Relaxed surfaces of TaNbS6As2Cs8 (P1)

Miller indices refer to the conventional cell with roughly a = 9.0 Å, b = 9.1 Å, c = 8.0 Å, alpha = 101.5°, beta = 101.6°, gamma = 88.3°. A slab's termination, or an adsorbate's site, needn't be the most stable one. Unless it was free, the lattice is the bulk crystal's, which may come from another functional.

A (01-1) slab (4 As, 16 Cs, 2 Nb, 12 S and 2 Ta atoms), relaxed in r2SCAN+rVV10 with the first 16 atoms held:
36
Lattice="8.9916 0 0 -1.3204 10.7515 0 0 0 27.999" pbc="T T F"
S 2.511 9.541 11.439
Cs 1.338 1.503 11.632
S 1.395 6.003 11.622
As 7.886 8.78 12.313
S 4.638 3.034 12.745
Cs 4.29 6.98 12.883
Cs 6.529 0.274 13.099
Cs 7.596 5.159 13.332
Cs 2.281 4.334 14.715
Cs 1.474 10.506 14.667
S -0.08 1.874 15.22
S 1.64 7.355 15.703
Cs 7.321 8.839 15.684
Cs 5.55 2.58 16.078
As 5.235 6.15 16.347
S 4.237 9.84 16.571
Cs 3.936 0.043 8.249
Cs 3.184 6.326 8.516
S 0.29 8.181 8.713
Cs -0.192 4.527 8.833
S 3.201 3.078 9.193
Cs 6.097 8.984 9.373
As 6.807 1.782 9.838
S 5.906 5.477 10.194
Ta 5.107 3.333 10.492
Nb 0.752 8.114 11.003
Ta 3.508 7.699 16.997
Nb 0.455 1.76 17.531
S 2.297 3.11 17.936
S -0.181 10.387 18.088
Cs 0.079 5.804 18.398
As 7.601 2.359 18.927
S 3.072 7.585 19.266
Cs 3.982 0.398 19.377
Cs 4.776 4.688 19.584
Cs 6.082 9.539 19.632

A (11-2) slab (6 As, 24 Cs, 3 Nb, 18 S and 3 Ta atoms), relaxed in r2SCAN+rVV10 with the first 26 atoms held:
54
Lattice="12.5702 0 0 -0.0925 13.2073 0 0 0 28.3996" pbc="T T F"
Cs 6.715 4.394 12.026
Cs 8.442 11.001 11.961
S 8.673 1.169 12.648
Cs 3.018 5.918 12.638
Cs 12.12 12.49 12.565
S 0.926 2.741 12.667
As 6.466 7.793 12.664
As 1.696 9.389 12.654
S 5.248 2.237 13.953
S 9.898 8.925 13.981
Cs 12.134 6.47 14.105
Cs 2.99 12.952 14.111
Nb 7.071 0.904 14.337
S 8.901 5.386 14.379
Ta 8.116 7.548 14.387
S 6.258 11.923 14.387
Cs 10.918 2.562 15.005
Cs 4.279 9.135 15.122
Cs 2.201 3.06 15.733
Cs 0.381 9.661 15.797
Cs 5.878 4.549 16.337
As 8.025 1.448 16.425
S 2.339 6.435 16.419
S 7.162 8.007 16.438
Cs 9.254 11.184 16.41
As 0.132 13.059 16.436
Cs 1.817 5.506 8.089
Cs 0.755 12.095 8.089
As 0.368 2.31 8.891
S 2.142 8.924 8.879
S 3.76 3.6 10.183
S 11.363 10.156 10.159
Cs 9.348 7.518 10.446
Cs 5.833 0.99 10.534
Ta 1.966 2.191 10.637
Nb 0.622 8.776 10.597
S 12.511 6.556 10.749
S 2.611 13.202 10.719
Cs 4.467 10.244 10.838
Cs 10.699 3.62 11.067
Cs 9.327 5.564 17.868
Cs 5.765 12.238 17.896
S 12.371 4.061 18.04
S 2.739 10.709 18.067
S 3.412 1.176 18.174
Nb 0.827 6.144 18.218
S 11.723 7.743 18.188
Ta 1.687 12.766 18.253
Cs 4.525 7.92 18.781
Cs 10.663 1.303 18.939
As 1.979 6.295 20.282
S 0.583 12.897 20.263
Cs 1.884 2.872 20.709
Cs 0.571 9.517 20.683

A (01-1) slab (6 As, 24 Cs, 3 Nb, 18 S and 3 Ta atoms), relaxed in r2SCAN+rVV10 with the first 22 atoms held:
54
Lattice="8.9916 0 0 -1.3204 10.7515 0 0 0 34.4756" pbc="T T F"
Cs 6.529 0.274 13.099
Cs 7.596 5.159 13.332
Cs 2.281 4.334 14.715
Cs 1.474 10.506 14.667
S -0.08 1.874 15.22
S 1.64 7.355 15.703
Cs 7.321 8.839 15.684
Cs 5.55 2.58 16.078
As 5.235 6.15 16.347
S 4.237 9.84 16.571
Ta 3.511 7.694 16.975
Nb 0.477 1.787 17.493
S 2.238 3.213 17.916
Cs -0.256 5.926 18.108
S -0.198 10.425 18.098
As 7.613 2.452 18.79
S 3.044 7.456 19.222
Cs 4.017 0.651 19.36
Cs 4.935 4.697 19.576
Cs 6.002 9.582 19.809
Cs 1.201 4.178 21.143
Cs 0.687 8.757 21.191
Cs 3.968 0.042 8.202
Cs 3.213 6.346 8.465
Cs -0.219 4.547 8.68
S 0.302 8.194 8.674
S 3.253 3.092 9.091
Cs 6.11 9.001 9.348
As 6.841 1.798 9.814
S 5.93 5.494 10.167
Ta 5.128 3.347 10.433
Nb 0.789 8.073 10.949
S 2.617 9.461 11.326
Cs 1.324 1.64 11.54
S 1.35 5.881 11.451
As -1.067 8.805 12.249
S 4.605 3.042 12.673
Cs 4.284 6.944 12.884
S 7.288 6.309 21.771
Cs 7.087 2.43 22.172
S 1.346 1.002 22.318
Cs 3.981 7.023 22.642
S 3.985 3.532 23.031
As 3.639 10.573 22.956
Ta 3.246 1.404 23.545
Nb 7.864 6.187 24.063
S 0.718 7.542 24.441
S -0.435 4.054 24.575
Cs 7.513 10.219 25.008
As 6.033 6.783 25.484
S 2.833 1.321 25.818
Cs 2.414 4.844 25.874
Cs 5.842 3.211 26.143
Cs 3.168 9.125 26.149
